Relaxed structures from a DFT study of Bi on Si's site at the Lomer edge dislocation in Si (Fd-3m)

They can include metastable forms and reference structures, such as a clean host or a free molecule. Learned potentials proposed many of the starting structures, and made any amorphous part.

The defect in the dipole's cell (BiSi559, charge +1), relaxed in r2SCAN:
560
Lattice="19.118 -19.3038 -1.9265 19.1181 19.3038 1.9234 0 0 15.3992" pbc="T T T"
Si 19.202 -17.251 -0.001
Si 21.217 -15.867 -0.002
Si 17.394 -15.843 -0.001
Si 15.896 -11.68 0
Si 19.63 -11.74 -0.001
Si 23.469 -11.735 -0.002
Si 12.15 -11.514 0.028
Si 25.449 -10.371 -0.002
Si 10.194 -10.28 0.004
Si 14.074 -10.264 0.012
Si 17.786 -10.319 -0.002
Si 21.553 -10.347 -0.002
Si 8.272 -6.466 0
Si 12.115 -6.465 0
Si 15.827 -6.305 -0.002
Si 19.529 -6.195 -0.002
Si 23.394 -6.171 -0.003
Si 27.349 -6.041 -0.002
Si 31.275 -6.041 -0.002
Si 10.193 -5.234 -0.001
Si 6.488 -5.018 -0.001
Si 13.899 -5.018 -0.001
Si 17.58 -4.812 -0.003
Si 21.394 -4.808 -0.002
Si 25.287 -4.746 -0.002
Si 33.337 -4.747 -0.002
Si 29.312 -4.581 -0.002
Si 9.003 -1.242 -0.002
Si 11.384 -1.242 -0.001
Si 5.412 -0.764 -0.001
Si 14.974 -0.763 -0.002
Si 1.542 -0.71 -0.001
Si 18.845 -0.71 -0.002
Si 22.715 -0.673 -0.001
Si 35.91 -0.673 -0.003
Si 26.65 -0.574 0.009
Si 31.975 -0.574 0.009
Si 18.85 -18.594 1.924
Si 17.582 -14.487 1.924
Si 21.396 -14.497 1.923
Si 19.533 -13.108 1.923
Si 23.396 -13.137 1.922
Si 15.83 -12.992 1.925
Si 10.194 -9 1.928
Si 14.061 -8.987 1.934
Si 17.784 -8.982 1.923
Si 21.551 -8.957 1.923
Si 25.449 -8.937 1.923
Si 29.312 -8.931 1.923
Si 8.259 -7.738 1.926
Si 12.128 -7.738 1.925
Si 15.905 -7.608 1.928
Si 19.629 -7.562 1.923
Si 23.47 -7.572 1.923
Si 27.375 -7.488 1.923
Si 10.193 -3.987 1.923
Si 6.582 -3.717 1.924
Si 13.805 -3.717 1.923
Si 17.389 -3.455 1.921
Si 21.212 -3.439 1.923
Si 25.155 -3.354 1.926
Si 33.469 -3.355 1.927
Si 29.312 -3.123 1.925
Si 8.504 -2.474 1.923
Si 11.882 -2.474 1.924
Si 4.985 -2.095 1.924
Si 15.401 -2.095 1.923
Si 19.198 -2.051 1.923
Si 23.053 -2.025 1.924
Si 35.57 -2.024 1.923
Si 27.053 -1.916 1.933
Si 31.571 -1.916 1.933
Si 7.939 1.895 1.924
Si 12.447 1.895 1.924
Si 3.939 2.021 1.924
Si 16.448 2.021 1.923
Si 20.304 2.053 1.923
Si 24.096 2.094 1.925
Si 34.529 2.095 1.924
Si 27.611 2.474 1.926
Si 31.013 2.473 1.927
Si 10.193 3.11 1.924
Si 6.044 3.343 1.924
Si 14.342 3.342 1.924
Si 18.288 3.437 1.924
Si 22.112 3.46 1.925
Si 25.691 3.719 1.931
Si 32.933 3.718 1.93
Si 8.257 7.481 1.924
Si 12.13 7.481 1.924
Si 16.036 7.568 1.924
Si 19.876 7.563 1.924
Si 23.61 7.624 1.924
Si 10.194 8.924 1.924
Si 14.056 8.932 1.924
Si 17.952 8.956 1.924
Si 21.719 8.985 1.922
Si 25.432 9.039 1.936
Si 23.678 12.999 1.922
Si 16.112 13.132 1.924
Si 19.976 13.108 1.923
Si 18.111 14.495 1.923
Si 21.925 14.491 1.923
Si 29.313 3.972 1.994
Si 27.357 7.789 1.952
Si 19.2 -17.25 3.848
Si 21.216 -15.867 3.848
Si 17.392 -15.843 3.848
Si 15.896 -11.677 3.848
Si 19.629 -11.741 3.847
Si 23.469 -11.735 3.847
Si 12.132 -11.544 3.848
Si 25.449 -10.372 3.847
Si 10.194 -10.287 3.849
Si 14.058 -10.285 3.848
Si 17.786 -10.318 3.848
Si 21.552 -10.348 3.847
Si 8.272 -6.462 3.849
Si 12.115 -6.462 3.848
Si 15.833 -6.294 3.848
Si 19.53 -6.195 3.848
Si 23.393 -6.172 3.849
Si 27.349 -6.041 3.848
Si 31.275 -6.042 3.848
Si 10.193 -5.231 3.849
Si 6.487 -5.016 3.849
Si 13.9 -5.016 3.849
Si 17.585 -4.805 3.848
Si 21.395 -4.808 3.848
Si 9.003 -1.242 3.849
Si 11.384 -1.242 3.849
Si 5.411 -0.764 3.85
Si 14.975 -0.763 3.848
Si 1.54 -0.71 3.85
Si 18.847 -0.71 3.848
Si 22.718 -0.671 3.849
Si 35.906 -0.671 3.847
Si 26.659 -0.552 3.848
Si 31.966 -0.552 3.848
Si 7.545 0.546 3.849
Si 12.841 0.547 3.849
Si 3.603 0.669 3.849
Si 16.783 0.669 3.848
Si 20.655 0.71 3.848
Si 24.526 0.761 3.85
Si 34.099 0.762 3.848
Si 28.12 1.235 3.848
Si 30.504 1.235 3.849
Si 10.193 4.571 3.849
Si 6.17 4.74 3.849
Si 14.217 4.739 3.849
Si 18.11 4.807 3.849
Si 21.925 4.816 3.849
Si 8.232 6.034 3.849
Si 12.155 6.033 3.849
Si 16.108 6.166 3.849
Si 19.973 6.195 3.849
Si 23.675 6.312 3.849
Si 17.954 10.346 3.849
Si 21.721 10.322 3.848
Si 14.057 10.366 3.849
Si 16.036 11.731 3.849
Si 19.875 11.741 3.848
Si 12.13 11.816 3.849
Si 22.116 15.847 3.847
Si 18.293 15.865 3.849
Si 20.307 17.252 3.847
Si 25.285 -4.748 3.851
Si 33.338 -4.749 3.851
Si 29.312 -4.581 3.85
Si 25.604 5.026 3.852
Si 33.02 5.026 3.851
Si 29.312 5.257 3.879
Si 27.383 6.479 3.852
Si 31.241 6.479 3.851
Si 25.445 10.315 3.859
Si 23.601 11.695 3.852
Si 18.849 -18.593 5.773
Si 17.582 -14.486 5.772
Si 21.396 -14.497 5.772
Si 19.533 -13.108 5.772
Si 23.396 -13.137 5.772
Si 15.83 -12.992 5.772
Si 10.194 -9 5.769
Si 14.061 -8.987 5.762
Si 17.784 -8.982 5.773
Si 21.55 -8.958 5.772
Si 25.448 -8.938 5.772
Si 29.312 -8.931 5.772
Si 8.259 -7.739 5.772
Si 12.128 -7.738 5.771
Si 15.905 -7.608 5.769
Si 19.629 -7.562 5.773
Si 23.468 -7.575 5.772
Si 27.375 -7.489 5.772
Si 10.193 -3.987 5.774
Si 6.582 -3.717 5.774
Si 13.805 -3.717 5.774
Si 17.389 -3.455 5.774
Si 21.213 -3.438 5.773
Si 25.16 -3.347 5.772
Si 33.465 -3.347 5.772
Si 29.312 -3.116 5.772
Si 8.504 -2.473 5.774
Si 11.882 -2.474 5.774
Si 4.984 -2.095 5.775
Si 15.402 -2.094 5.773
Si 19.199 -2.051 5.774
Si 23.054 -2.024 5.773
Si 35.569 -2.024 5.772
Si 27.057 -1.901 5.773
Si 31.567 -1.902 5.772
Si 7.939 1.895 5.774
Si 12.448 1.895 5.774
Si 3.938 2.021 5.774
Si 16.449 2.021 5.773
Si 20.305 2.053 5.773
Si 24.1 2.096 5.773
Si 34.525 2.097 5.771
Si 27.62 2.476 5.771
Si 31.004 2.475 5.772
Si 10.193 3.11 5.774
Si 6.044 3.342 5.774
Si 14.342 3.342 5.774
Si 18.289 3.437 5.774
Si 22.114 3.46 5.773
Si 25.697 3.718 5.772
Si 32.927 3.718 5.772
Si 29.313 3.986 5.772
Si 8.257 7.481 5.774
Si 12.13 7.48 5.774
Si 16.036 7.568 5.774
Si 19.877 7.562 5.773
Si 23.609 7.626 5.772
Si 27.375 7.759 5.772
Si 10.194 8.923 5.774
Si 14.056 8.931 5.774
Si 17.953 8.955 5.773
Si 21.719 8.986 5.773
Si 25.448 9.018 5.773
Si 23.672 13.009 5.773
Si 16.113 13.131 5.775
Si 19.975 13.108 5.773
Si 18.11 14.495 5.774
Si 21.92 14.497 5.773
Si 19.202 -17.25 7.698
Si 21.217 -15.867 7.697
Si 17.394 -15.843 7.696
Si 15.896 -11.68 7.697
Si 19.63 -11.74 7.697
Si 23.469 -11.735 7.697
Si 12.15 -11.513 7.669
Si 25.449 -10.372 7.697
Si 10.194 -10.28 7.694
Si 14.074 -10.264 7.684
Si 17.786 -10.319 7.699
Si 21.552 -10.347 7.697
Si 8.272 -6.466 7.697
Si 12.115 -6.465 7.697
Si 15.827 -6.305 7.698
Si 19.529 -6.195 7.698
Si 23.393 -6.172 7.696
Si 27.349 -6.041 7.696
Si 31.275 -6.042 7.696
Si 10.193 -5.234 7.698
Si 6.488 -5.019 7.699
Si 13.899 -5.018 7.698
Si 17.58 -4.812 7.698
Si 21.394 -4.808 7.697
Si 25.285 -4.748 7.694
Si 33.339 -4.749 7.694
Si 29.312 -4.581 7.694
Si 9.003 -1.242 7.699
Si 11.384 -1.242 7.699
Si 5.411 -0.764 7.699
Si 14.975 -0.763 7.698
Si 1.54 -0.709 7.7
Si 18.847 -0.709 7.699
Si 22.718 -0.671 7.697
Si 35.906 -0.67 7.696
Si 26.659 -0.552 7.697
Si 31.965 -0.552 7.696
Si 7.545 0.547 7.699
Si 12.841 0.547 7.699
Si 3.603 0.669 7.699
Si 16.783 0.669 7.698
Si 20.656 0.711 7.698
Si 24.526 0.761 7.696
Si 34.099 0.762 7.695
Si 28.12 1.235 7.694
Si 30.504 1.235 7.696
Si 10.193 4.571 7.699
Si 6.17 4.74 7.699
Si 14.217 4.739 7.699
Si 18.11 4.807 7.698
Si 21.925 4.816 7.697
Si 25.604 5.026 7.693
Si 33.02 5.026 7.692
Si 29.313 5.257 7.665
Si 8.232 6.034 7.699
Si 12.155 6.033 7.699
Si 16.108 6.166 7.699
Si 19.973 6.196 7.698
Si 23.675 6.312 7.696
Si 27.383 6.479 7.693
Si 31.241 6.479 7.692
Si 17.955 10.344 7.698
Si 21.721 10.322 7.698
Si 25.445 10.316 7.687
Si 14.057 10.365 7.699
Si 16.037 11.728 7.699
Si 19.876 11.741 7.698
Si 23.601 11.695 7.693
Si 12.131 11.815 7.699
Si 22.115 15.848 7.7
Si 18.292 15.866 7.699
Si 20.306 17.253 7.699
Si 18.853 -18.594 9.622
Si 17.582 -14.486 9.621
Si 21.396 -14.497 9.622
Si 19.533 -13.106 9.622
Si 23.396 -13.136 9.622
Si 15.826 -12.995 9.624
Si 10.194 -9.001 9.619
Si 14.053 -9 9.622
Si 17.783 -8.983 9.623
Si 21.55 -8.957 9.622
Si 25.448 -8.937 9.622
Si 29.312 -8.931 9.622
Si 8.259 -7.74 9.623
Si 12.128 -7.739 9.622
Si 15.898 -7.616 9.624
Si 19.628 -7.562 9.623
Si 23.469 -7.572 9.622
Si 27.375 -7.488 9.622
Si 10.193 -3.989 9.623
Si 6.582 -3.719 9.623
Si 13.805 -3.719 9.623
Si 17.388 -3.457 9.623
Si 21.212 -3.439 9.622
Si 25.155 -3.354 9.618
Si 33.469 -3.355 9.618
Si 29.312 -3.123 9.62
Si 8.504 -2.475 9.623
Si 11.882 -2.475 9.624
Si 4.985 -2.096 9.624
Si 15.401 -2.095 9.623
Si 19.197 -2.052 9.623
Si 23.053 -2.024 9.621
Si 35.57 -2.024 9.62
Si 27.053 -1.915 9.612
Si 31.571 -1.916 9.612
Si 7.939 1.896 9.624
Si 12.447 1.895 9.624
Si 3.939 2.021 9.624
Si 16.448 2.021 9.623
Si 20.304 2.053 9.622
Si 24.096 2.094 9.621
Si 34.529 2.095 9.619
Si 27.611 2.474 9.616
Si 31.014 2.473 9.618
Si 10.193 3.11 9.624
Si 6.044 3.343 9.623
Si 14.342 3.342 9.624
Si 18.288 3.437 9.623
Si 22.112 3.46 9.622
Si 25.691 3.719 9.614
Si 32.933 3.719 9.613
Si 29.313 3.972 9.551
Si 8.257 7.481 9.623
Si 12.13 7.48 9.624
Si 16.036 7.568 9.624
Si 19.876 7.563 9.622
Si 23.61 7.624 9.621
Si 27.356 7.789 9.593
Si 10.194 8.923 9.624
Si 14.056 8.931 9.624
Si 17.953 8.955 9.624
Si 21.719 8.985 9.623
Si 25.432 9.039 9.609
Si 23.678 12.999 9.623
Si 16.113 13.131 9.622
Si 19.976 13.108 9.623
Si 18.111 14.495 9.623
Si 21.925 14.491 9.624
Si 29.312 5.425 11.298
Si 19.213 -17.253 11.547
Si 21.223 -15.867 11.547
Si 17.411 -15.841 11.547
Si 15.892 -11.681 11.548
Si 19.628 -11.741 11.547
Si 23.468 -11.735 11.547
Si 12.121 -11.539 11.548
Si 25.448 -10.372 11.547
Si 10.194 -10.274 11.548
Si 14.055 -10.286 11.548
Si 17.783 -10.319 11.548
Si 21.551 -10.347 11.547
Si 8.272 -6.467 11.548
Si 12.115 -6.467 11.548
Si 15.828 -6.304 11.548
Si 19.529 -6.195 11.547
Si 23.394 -6.171 11.547
Si 27.349 -6.041 11.547
Si 31.275 -6.041 11.547
Si 10.193 -5.234 11.548
Si 6.488 -5.019 11.548
Si 13.899 -5.019 11.548
Si 17.58 -4.812 11.547
Si 21.394 -4.808 11.547
Si 25.287 -4.746 11.546
Si 33.337 -4.747 11.546
Si 29.312 -4.581 11.546
Si 9.003 -1.243 11.548
Si 11.384 -1.243 11.548
Si 5.412 -0.765 11.549
Si 14.974 -0.764 11.548
Si 1.542 -0.711 11.549
Si 18.845 -0.711 11.547
Si 22.715 -0.673 11.547
Si 35.91 -0.673 11.546
Si 26.65 -0.574 11.536
Si 31.975 -0.574 11.536
Si 7.545 0.546 11.549
Si 12.841 0.546 11.548
Si 3.605 0.668 11.549
Si 16.782 0.669 11.548
Si 20.653 0.71 11.547
Si 24.522 0.762 11.546
Si 34.104 0.762 11.544
Si 28.118 1.206 11.52
Si 30.507 1.205 11.522
Si 10.193 4.571 11.549
Si 6.17 4.74 11.548
Si 14.217 4.739 11.549
Si 18.11 4.807 11.548
Si 21.924 4.817 11.546
Si 25.607 5.014 11.54
Si 33.016 5.014 11.539
Si 8.232 6.034 11.549
Si 12.155 6.034 11.549
Si 16.108 6.167 11.549
Si 19.973 6.197 11.547
Si 23.679 6.309 11.548
Si 27.338 6.526 11.521
Si 31.286 6.527 11.519
Si 17.955 10.345 11.549
Si 21.723 10.321 11.548
Si 25.453 10.303 11.547
Si 14.058 10.366 11.549
Si 16.037 11.731 11.548
Si 19.877 11.741 11.548
Si 23.608 11.687 11.548
Si 12.131 11.816 11.548
Si 22.117 15.846 11.548
Si 18.293 15.865 11.548
Si 20.308 17.251 11.547
Si 18.852 -18.593 13.473
Si 17.583 -14.486 13.474
Si 21.396 -14.497 13.472
Si 19.533 -13.106 13.473
Si 23.396 -13.136 13.472
Si 15.827 -12.995 13.472
Si 10.194 -9.001 13.478
Si 14.053 -9 13.473
Si 17.783 -8.983 13.473
Si 21.55 -8.957 13.472
Si 25.448 -8.937 13.472
Si 29.312 -8.93 13.472
Si 8.259 -7.74 13.474
Si 12.128 -7.74 13.474
Si 15.898 -7.616 13.471
Si 19.628 -7.562 13.472
Si 23.469 -7.572 13.472
Si 27.375 -7.488 13.472
Si 10.193 -3.989 13.473
Si 6.582 -3.719 13.473
Si 13.805 -3.719 13.473
Si 17.388 -3.457 13.472
Si 21.212 -3.438 13.472
Si 33.467 -3.35 13.472
Si 25.158 -3.349 13.472
Si 29.312 -3.121 13.472
Si 8.504 -2.475 13.473
Si 11.882 -2.475 13.473
Si 4.985 -2.096 13.474
Si 15.401 -2.095 13.472
Si 19.197 -2.052 13.472
Si 23.054 -2.024 13.472
Si 35.57 -2.024 13.471
Si 27.057 -1.907 13.472
Si 31.568 -1.907 13.472
Si 7.94 1.896 13.473
Si 12.446 1.895 13.473
Si 3.943 2.02 13.474
Si 16.444 2.021 13.473
Si 20.293 2.051 13.472
Si 24.072 2.092 13.473
Si 34.553 2.093 13.471
Si 27.484 2.313 13.471
Si 31.142 2.311 13.472
Si 10.193 3.11 13.473
Si 6.046 3.343 13.473
Si 14.34 3.342 13.474
Si 18.282 3.437 13.473
Si 22.095 3.462 13.473
Si 25.67 3.716 13.472
Si 32.954 3.716 13.472
Bi 29.313 4.084 13.472
Si 8.257 7.481 13.473
Si 12.13 7.481 13.474
Si 16.037 7.568 13.474
Si 19.878 7.562 13.473
Si 23.613 7.623 13.472
Si 27.384 7.764 13.472
Si 10.194 8.924 13.473
Si 14.056 8.932 13.474
Si 17.954 8.955 13.473
Si 21.722 8.985 13.472
Si 25.451 9.017 13.472
Si 23.678 13 13.472
Si 16.112 13.132 13.473
Si 19.976 13.108 13.473
Si 18.111 14.495 13.473
Si 21.925 14.491 13.473
Si 7.545 0.546 15.398
Si 12.841 0.547 15.398
Si 3.604 0.669 15.399
Si 16.782 0.669 15.397
Si 20.653 0.711 15.397
Si 24.522 0.761 15.4
Si 34.104 0.762 15.398
Si 28.117 1.205 15.421
Si 30.506 1.205 15.423
Si 10.193 4.571 15.398
Si 6.17 4.74 15.398
Si 14.217 4.739 15.399
Si 18.109 4.807 15.398
Si 21.923 4.816 15.4
Si 25.607 5.015 15.404
Si 33.017 5.015 15.404
Si 8.232 6.034 15.398
Si 12.155 6.034 15.399
Si 16.108 6.167 15.399
Si 19.972 6.197 15.399
Si 23.678 6.309 15.396
Si 27.338 6.526 15.424
Si 31.285 6.527 15.423
Si 17.955 10.345 15.398
Si 21.723 10.321 15.397
Si 25.453 10.303 15.398
Si 14.058 10.366 15.399
Si 16.037 11.731 15.398
Si 19.877 11.741 15.398
Si 23.608 11.687 15.396
Si 12.131 11.816 15.398
Si 22.117 15.846 15.398
Si 18.293 15.865 15.398
Si 20.308 17.251 15.397
Si 29.312 5.425 15.645
